Relaxed point defects in Si2As5Cd6I5 (C2)

Each is one defect in a periodic cell, named by the atoms that it adds and removes. Nearby atoms may have rearranged, and its site needn't be the most stable one. Unless it was free, the lattice is the bulk crystal's, which may come from another functional.

Sb in place of one Si atom (As15Cd18I15SbSi5, charge -1), relaxed in r2SCAN+rVV10:
54
Lattice="6.4455 -9.0641 -0.1376 6.4455 9.0641 -0.1376 -0.3453 0 13.9267" pbc="T T T"
As 6.969 -3.586 -0.001
Sb 4.258 -4.277 0.324
Si 10.991 -1.552 0.35
Si 4.557 1.231 0.532
As 9.193 -0.081 0.89
As 2.892 2.867 0.987
As 8.492 6.033 1.099
Cd 6.993 -7.289 1.464
Cd 7.15 -1.565 1.626
Cd 6.488 4.416 1.658
As 5.085 -5.737 2.367
As 5.171 0.005 2.411
As 4.884 6.311 2.447
Cd 9.469 -4.471 2.837
Cd 9.742 1.6 2.834
Cd 3.103 -1.453 2.998
I 7.689 3.351 4.081
I 1.241 0.491 4.204
I 7.695 -2.646 4.309
Cd 5.539 1.469 4.514
Cd 5.565 7.68 4.531
Cd 5.475 -4.433 4.558
I 10.054 0.368 5.365
I 3.547 -2.676 5.536
I 3.683 3.341 5.463
I 6.267 -5.964 6.813
I 6.238 0.025 6.837
I 6.242 6.165 6.811
I 8.819 3.337 8.035
I 8.976 -2.688 8.125
I 2.486 0.287 8.27
Cd 7.153 -4.566 9.087
Cd 6.99 1.511 9.103
Cd 6.944 7.639 9.115
I 11.254 0.444 9.382
I 4.927 -2.765 9.574
I 4.813 3.332 9.557
Cd 9.315 4.549 10.531
Cd 9.365 -1.459 10.649
Cd 2.922 1.355 10.859
As 7.351 0.066 11.22
As 7.54 6.294 11.239
As 7.64 -5.86 11.265
Cd 5.869 4.467 12.036
Cd 5.609 -7.325 12.067
Cd 5.765 -1.778 12.242
As 9.702 2.814 12.447
As 10.236 -3.088 12.499
As 3.512 -0.323 12.79
Si 8.495 -4.599 13.067
Si 8.039 1.283 13.064
Si 1.508 -1.564 13.335
As 6.112 2.508 13.78
As 6.071 8.837 13.752

Sb in place of one Si atom (As15Cd18I15SbSi5, atomic moments summing to 0.6 μB), relaxed in r2SCAN+rVV10:
54
Lattice="6.4455 -9.0641 -0.1376 6.4455 9.0641 -0.1376 -0.3453 0 13.9267" pbc="T T T"
As 6.816 -3.331 -0.109
Si 10.948 -1.603 0.365
Sb 4.443 -4.498 0.466
Si 4.517 1.34 0.515
As 9.172 -0.084 0.882
As 2.776 2.9 1.035
As 2.284 -2.976 1.199
Cd 7.048 -7.53 1.556
Cd 6.714 4.474 1.598
Cd 7.061 -1.441 1.683
As 5.123 0.15 2.419
As 5.023 6.289 2.436
As 5.224 -5.906 2.513
Cd 9.744 1.521 2.875
Cd 3.198 4.555 3.027
Cd 3.158 -1.403 3.063
I 7.764 3.365 4.067
I 7.75 -2.673 4.213
I 1.287 0.445 4.331
Cd 5.568 -4.474 4.648
Cd 5.581 1.54 4.554
Cd 5.57 7.653 4.568
I 10.052 0.314 5.41
I 3.608 -2.714 5.53
I 3.69 3.345 5.532
I 6.254 0.007 6.813
I 6.277 6.104 6.802
I 6.291 -6.012 6.881
I 8.865 3.329 8.038
I 8.946 -2.708 8.101
I 2.496 0.29 8.264
Cd 6.981 1.545 9.047
Cd 7.065 -4.487 9.11
Cd 6.972 7.614 9.07
I 11.239 0.372 9.338
I 4.825 -2.721 9.509
I 4.797 3.358 9.519
Cd 9.333 -1.488 10.623
Cd 9.274 4.54 10.551
Cd 2.876 1.475 10.797
As 7.382 0.12 11.17
As 7.48 6.274 11.226
As 7.502 -5.844 11.261
Cd 5.599 -7.492 12.007
Cd 5.726 4.515 12.02
Cd 5.614 -1.584 12.063
As 9.761 2.768 12.42
As 10.051 -3.123 12.538
As 3.444 -0.184 12.75
Si 8.025 1.304 13.049
Si 8.278 -4.629 13.091
Si 1.549 -1.574 13.28
As 6.106 2.561 13.747
As 6.064 8.741 13.75

Sb in place of one Si atom (As30Cd36I30SbSi11, charge +1), relaxed in r2SCAN+rVV10:
108
Lattice="-12.8911 -6.0427 0.2752 -6.1002 -3.0214 -13.7891 6.4455 -15.1068 -0.1376" pbc="T T T"
As -12.542 -18.542 -13.648
As -12.536 -12.507 -13.641
Si -1.616 -13.716 -13.261
Si -8.079 -16.737 -13.126
Si -8.065 -10.707 -13.122
Sb -8.061 -4.634 -13.114
Si -14.487 -13.743 -12.984
Si -14.506 -7.693 -12.987
As -3.641 -18.138 -12.655
As -3.424 -12.216 -12.736
As -9.834 -21.253 -12.608
As -9.876 -15.23 -12.596
As -9.873 -9.198 -12.599
As -16.275 -12.213 -12.461
Cd -5.598 -13.572 -12.052
Cd -5.493 -7.617 -12.059
Cd -5.723 -19.7 -12.035
Cd -12.034 -16.615 -11.917
Cd -12.042 -10.58 -11.912
Cd -11.991 -22.566 -11.846
As -0.991 -14.9 -11.356
As -7.452 -17.912 -11.218
As -7.437 -11.89 -11.225
As -13.868 -14.928 -11.087
As -13.866 -8.874 -11.093
As -7.334 -5.995 -11.063
Cd -2.834 -10.582 -10.771
Cd -2.881 -16.523 -10.713
Cd -9.308 -19.615 -10.618
Cd -9.302 -13.582 -10.635
Cd -9.33 -7.605 -10.597
Cd -15.719 -10.572 -10.486
I -4.81 -14.71 -9.483
I -4.764 -8.731 -9.487
I -4.769 -2.674 -9.498
I -11.222 -17.762 -9.365
I -11.23 -11.726 -9.372
I -11.214 -5.699 -9.394
Cd -0.522 -13.524 -9.202
Cd -6.984 -16.549 -9.062
Cd -6.967 -10.537 -9.067
Cd -6.951 -4.46 -8.982
Cd -13.409 -13.551 -8.941
Cd -13.423 -7.512 -8.932
I -2.484 -17.818 -8.243
I -2.465 -11.767 -8.239
I -2.463 -5.739 -8.247
I -8.896 -20.837 -8.108
I -8.917 -14.777 -8.107
I -8.908 -8.775 -8.075
I 0.173 -15.081 -6.959
I 0.163 -9.045 -6.963
I -6.274 -18.101 -6.827
I -6.281 -12.071 -6.815
I -6.271 -6.056 -6.788
I -12.726 -9.046 -6.686
I -3.653 -2.731 -5.575
I -3.628 -14.79 -5.544
I -3.637 -8.771 -5.548
I -10.078 -17.818 -5.395
I -10.092 -11.778 -5.406
I -10.09 -5.737 -5.404
Cd 0.858 -13.524 -4.712
Cd -5.572 -16.547 -4.588
Cd -5.572 -10.534 -4.571
Cd -5.589 -4.478 -4.563
Cd -12.013 -13.557 -4.444
Cd -12.012 -7.513 -4.44
I -1.321 -17.766 -4.282
I -1.327 -11.719 -4.266
I -1.321 -5.702 -4.285
I -7.77 -20.809 -4.132
I -7.766 -14.749 -4.127
I -7.777 -8.727 -4.137
Cd 3.133 -16.577 -3.222
Cd -3.25 -19.623 -3.027
Cd -3.255 -13.58 -3.02
Cd -3.245 -7.564 -3.032
Cd -9.696 -16.602 -2.878
Cd -9.7 -10.583 -2.882
As 1.331 -8.871 -2.56
As 1.295 -14.898 -2.549
As -5.1 -17.917 -2.439
As -5.119 -11.894 -2.417
As -5.13 -5.888 -2.442
As -11.567 -8.876 -2.281
Cd -0.46 -4.579 -1.754
Cd -0.533 -16.601 -1.738
Cd -0.52 -10.535 -1.742
Cd -6.959 -19.572 -1.644
Cd -6.944 -13.591 -1.591
Cd -6.942 -7.593 -1.605
As 3.76 -12.21 -1.181
As -2.74 -3.271 -1.221
As -2.686 -15.222 -1.053
As -2.688 -9.182 -1.05
As -9.115 -12.216 -0.916
As -9.08 -6.166 -0.939
Si 1.91 -13.663 -0.679
Si 1.977 -7.688 -0.668
Si -4.481 -16.739 -0.532
Si -4.478 -10.706 -0.526
Si -4.529 -4.72 -0.537
Si -10.842 -7.705 -0.412
As -0.039 -12.457 -0.003
As 0.007 -6.471 0.001
As -6.462 -3.447 0.104
As -12.687 -6.319 0.254

Sb in place of one Si atom (As15Cd18I15SbSi5, charge +1), relaxed in HSE06:
54
Lattice="6.4455 -9.0641 -0.1376 6.4455 9.0641 -0.1376 -0.3453 0 13.9267" pbc="T T T"
Si 10.931 -1.63 0.381
Sb 4.49 -4.622 0.529
Si 4.488 1.379 0.516
As 9.154 -0.095 0.895
As 2.488 -3.033 1.114
As 2.722 2.915 1.05
Cd 7.062 -7.587 1.594
Cd 6.847 4.479 1.601
Cd 7.009 -1.429 1.667
As 5.123 0.209 2.415
As 5.108 6.264 2.418
As 5.227 -5.957 2.559
Cd 9.703 1.484 2.913
Cd 3.271 4.549 3.033
Cd 3.252 -1.434 3.07
I 7.774 -2.682 4.142
I 7.787 3.361 4.089
I 1.314 0.372 4.315
Cd 5.59 1.563 4.586
Cd 5.589 7.597 4.596
Cd 5.613 -4.467 4.673
I 10.077 0.272 5.412
I 3.626 -2.738 5.523
I 3.656 3.323 5.528
I 6.268 0.008 6.81
I 6.278 6.048 6.823
I 6.282 -6.048 6.872
I 8.902 -2.728 8.116
I 8.89 3.3 8.075
I 2.473 0.283 8.27
Cd 6.943 1.561 9.043
Cd 6.982 -4.48 9.086
Cd 6.96 7.6 9.053
I 11.219 0.34 9.373
I 4.773 -2.692 9.512
I 4.766 3.365 9.516
Cd 9.229 4.572 10.546
Cd 9.291 -1.51 10.615
Cd 2.831 1.52 10.763
As 7.426 -5.841 11.249
As 7.423 0.182 11.195
As 7.406 6.255 11.236
Cd 5.607 -7.561 12.019
Cd 5.557 -1.468 11.993
Cd 5.597 4.532 12.026
As 9.793 2.813 12.442
As 9.9 -3.131 12.586
As 3.407 -0.12 12.739
Si 8.136 -4.664 13.11
Si 8.016 1.346 13.101
Si 1.574 -1.585 13.239
As 6.283 -3.299 13.768
As 6.085 2.596 13.753
As 6.078 8.684 13.783

Sb in place of one Si atom (As15Cd18I15SbSi5, atomic moments summing to 0.5 μB), loosely relaxed in HSE06:
54
Lattice="6.4455 -9.0641 -0.1376 6.4455 9.0641 -0.1376 -0.3453 0 13.9267" pbc="T T T"
As 6.792 -3.341 -0.102
Si 10.952 -1.599 0.359
Sb 4.44 -4.508 0.461
Si 4.52 1.345 0.515
As 9.178 -0.083 0.877
As 2.781 2.907 1.023
As 2.316 -2.987 1.181
Cd 7.049 -7.509 1.549
Cd 6.734 4.48 1.598
Cd 7.073 -1.443 1.681
As 5.132 0.15 2.409
As 5.028 6.291 2.423
As 5.215 -5.887 2.484
Cd 9.752 1.532 2.861
Cd 3.201 4.562 3.019
Cd 3.172 -1.405 3.054
I 7.775 3.359 4.06
I 7.76 -2.673 4.212
I 1.291 0.446 4.31
Cd 5.571 -4.481 4.637
Cd 5.595 1.539 4.55
Cd 5.581 7.643 4.568
I 10.049 0.308 5.388
I 3.605 -2.718 5.519
I 3.684 3.338 5.514
I 6.255 -0.007 6.805
I 6.284 6.084 6.805
I 6.286 -6.034 6.874
I 8.865 3.322 8.049
I 8.947 -2.707 8.111
I 2.494 0.285 8.277
Cd 7.054 -4.493 9.106
Cd 6.966 1.536 9.05
Cd 6.965 7.608 9.075
I 11.235 0.37 9.349
I 4.814 -2.727 9.526
I 4.787 3.35 9.53
Cd 9.324 -1.483 10.631
Cd 9.265 4.541 10.561
Cd 2.868 1.476 10.805
As 7.383 0.13 11.189
As 7.482 6.277 11.241
As 7.5 -5.841 11.268
Cd 5.588 -7.48 12.015
Cd 5.716 4.521 12.019
Cd 5.608 -1.581 12.069
As 9.759 2.789 12.445
As 10.04 -3.122 12.547
As 3.443 -0.182 12.762
Si 8.264 -4.621 13.097
Si 8.029 1.316 13.062
Si 1.549 -1.569 13.289
As 6.105 2.563 13.747
As 6.067 8.745 13.753

Sb in place of one Si atom (As15Cd18I15SbSi5, charge -1), relaxed in HSE06:
54
Lattice="6.4455 -9.0641 -0.1376 6.4455 9.0641 -0.1376 -0.3453 0 13.9267" pbc="T T T"
As 6.946 -3.599 -0.006
Sb 4.248 -4.279 0.34
Si 10.992 -1.549 0.346
Si 4.551 1.242 0.527
As 9.194 -0.079 0.885
As 2.884 2.879 0.978
As 8.508 6.032 1.087
Cd 6.997 -7.295 1.466
Cd 7.155 -1.574 1.619
Cd 6.504 4.428 1.651
As 5.087 -5.73 2.361
As 5.176 0.012 2.397
As 4.894 6.32 2.439
Cd 9.489 -4.467 2.835
Cd 9.747 1.6 2.827
Cd 3.113 -1.449 2.99
I 7.694 3.346 4.074
I 1.252 0.481 4.203
I 7.703 -2.651 4.309
Cd 5.554 1.463 4.51
Cd 5.573 7.676 4.534
Cd 5.483 -4.437 4.565
I 10.057 0.362 5.355
I 3.687 3.325 5.446
I 3.544 -2.682 5.52
I 6.267 -5.973 6.818
I 6.241 0.011 6.831
I 6.246 6.157 6.81
I 8.971 -2.685 8.13
I 8.819 3.327 8.053
I 2.488 0.275 8.286
Cd 7.15 -4.562 9.092
Cd 6.976 1.502 9.101
Cd 6.934 7.637 9.111
I 11.249 0.44 9.387
I 4.927 -2.77 9.585
I 4.809 3.318 9.563
Cd 9.31 4.556 10.542
Cd 9.362 -1.456 10.654
Cd 2.913 1.359 10.863
As 7.354 0.073 11.229
As 7.536 6.299 11.24
As 7.639 -5.853 11.275
Cd 5.854 4.475 12.028
Cd 5.598 -7.316 12.068
Cd 5.755 -1.776 12.24
As 10.23 -3.086 12.505
As 9.698 2.836 12.475
As 3.51 -0.315 12.793
Si 8.483 -4.584 13.071
Si 8.037 1.293 13.07
Si 1.514 -1.565 13.332
As 6.075 8.83 13.749
As 6.106 2.511 13.774
